Relaxed crystal structures

MgBe15S16 (I-43m), relaxed in r2SCAN:
{"group": "I-43m", "cell": {"a": 9.845}, "sites": [["Mg", "2a", 0, 0, 0], ["Be", "6b", 0, 0.5, 0.5], ["Be", "24g", 0.2537, 0.2537, 0.0016], ["S", "8c", 0.1381, 0.1381, 0.1381], ["S", "24g", 0.3772, 0.3772, 0.1255]]}

CdBe15S16 (I-43m), relaxed in r2SCAN:
{"group": "I-43m", "cell": {"a": 9.871}, "sites": [["Cd", "2a", 0, 0, 0], ["Be", "6b", 0, 0.5, 0.5], ["Be", "24g", 0.2546, 0.2546, 0.002], ["S", "8c", 0.1424, 0.1424, 0.1424], ["S", "24g", 0.3779, 0.3779, 0.1258]]}

HgBe15S16 (I-43m), relaxed in r2SCAN:
{"group": "I-43m", "cell": {"a": 9.876}, "sites": [["Hg", "2a", 0, 0, 0], ["Be", "6b", 0, 0.5, 0.5], ["Be", "24g", 0.2548, 0.2548, 0.0019], ["S", "8c", 0.1435, 0.1435, 0.1435], ["S", "24g", 0.378, 0.378, 0.1259]]}

CaBe15S16 (I-43m), relaxed in r2SCAN:
{"group": "I-43m", "cell": {"a": 9.925}, "sites": [["Ca", "2a", 0, 0, 0], ["Be", "6b", 0, 0.5, 0.5], ["Be", "24g", 0.2561, 0.2561, 0.0034], ["S", "8c", 0.1481, 0.1481, 0.1481], ["S", "24g", 0.3791, 0.3791, 0.126]]}

Be15GeS16 (I-43m), relaxed in r2SCAN:
{"group": "I-43m", "cell": {"a": 9.891}, "sites": [["Ge", "2a", 0, 0, 0], ["Be", "6b", 0, 0.5, 0.5], ["Be", "24g", 0.2553, 0.2553, 0.0021], ["S", "8c", 0.1457, 0.1457, 0.1457], ["S", "24g", 0.3783, 0.3783, 0.1258]]}

HgBe14S15 (I-4), relaxed in r2SCAN:
{"group": "I-4", "cell": {"a": 7.815, "c": 14.815}, "sites": [["Hg", "2a", 0, 0, 0], ["Be", "4e", 0, 0, 0.3326], ["Be", "8g", 0.4113, 0.2018, 0.0005], ["Be", "8g", 0.3036, 0.8976, 0.1684], ["Be", "8g", 0.1064, 0.3055, 0.169], ["S", "8g", 0.2315, 0.1149, 0.0946], ["S", "8g", 0.6069, 0.3042, 0.0834], ["S", "4f", 0, 0.5, 0.0834], ["S", "8g", 0.302, 0.4056, 0.2529], ["S", "2d", 0, 0.5, 0.75]]}

HgBe12S13 (R3), relaxed in r2SCAN:
{"group": "R3", "cell": {"a": 12.625, "c": 8.575}, "sites": [["Hg", "3a", 0, 0, 0], ["Be", "9b", 0.2351, 0.9225, -0.0025], ["Be", "9b", 0.7652, 0.0778, 0.0029], ["Be", "9b", 0.1317, 0.1809, 0.342], ["Be", "9b", 0.8676, 0.8157, 0.663], ["S", "3a", 0, 0, 0.2873], ["S", "9b", 0.2065, 0.0594, 0.9053], ["S", "9b", 0.2251, 0.9218, 0.2458], ["S", "9b", 0.7695, 0.0776, 0.2519], ["S", "9b", 0.4626, 0.8446, 0.2569]]}

NaBe12S12Cl (R3), relaxed in r2SCAN:
{"group": "R3", "cell": {"a": 12.654, "c": 8.574}, "sites": [["Na", "3a", 0, 0, 0], ["Be", "9b", 0.2348, 0.9247, -0.0123], ["Be", "9b", 0.769, 0.0796, -0.0082], ["Be", "9b", 0.1416, 0.1941, 0.3393], ["Be", "9b", 0.8667, 0.8149, 0.6582], ["Cl", "3a", 0, 0, 0.2874], ["S", "9b", 0.2056, 0.0586, 0.897], ["S", "9b", 0.2242, 0.9221, 0.2371], ["S", "9b", 0.7696, 0.0781, 0.2427], ["S", "9b", 0.4631, 0.8444, 0.2487]]}

HgBe12S13 (R3), relaxed in HSE06:
{"group": "R3", "cell": {"a": 12.577, "c": 8.544}, "sites": [["Hg", "3a", 0, 0, 0], ["Be", "9b", 0.2352, 0.9225, -0.0026], ["Be", "9b", 0.7651, 0.0778, 0.0028], ["Be", "9b", 0.1317, 0.181, 0.342], ["Be", "9b", 0.8675, 0.8157, 0.6628], ["S", "3a", 0, 0, 0.2869], ["S", "9b", 0.2062, 0.0594, 0.9053], ["S", "9b", 0.2251, 0.9218, 0.2456], ["S", "9b", 0.7695, 0.0776, 0.2517], ["S", "9b", 0.4626, 0.8446, 0.2567]]}
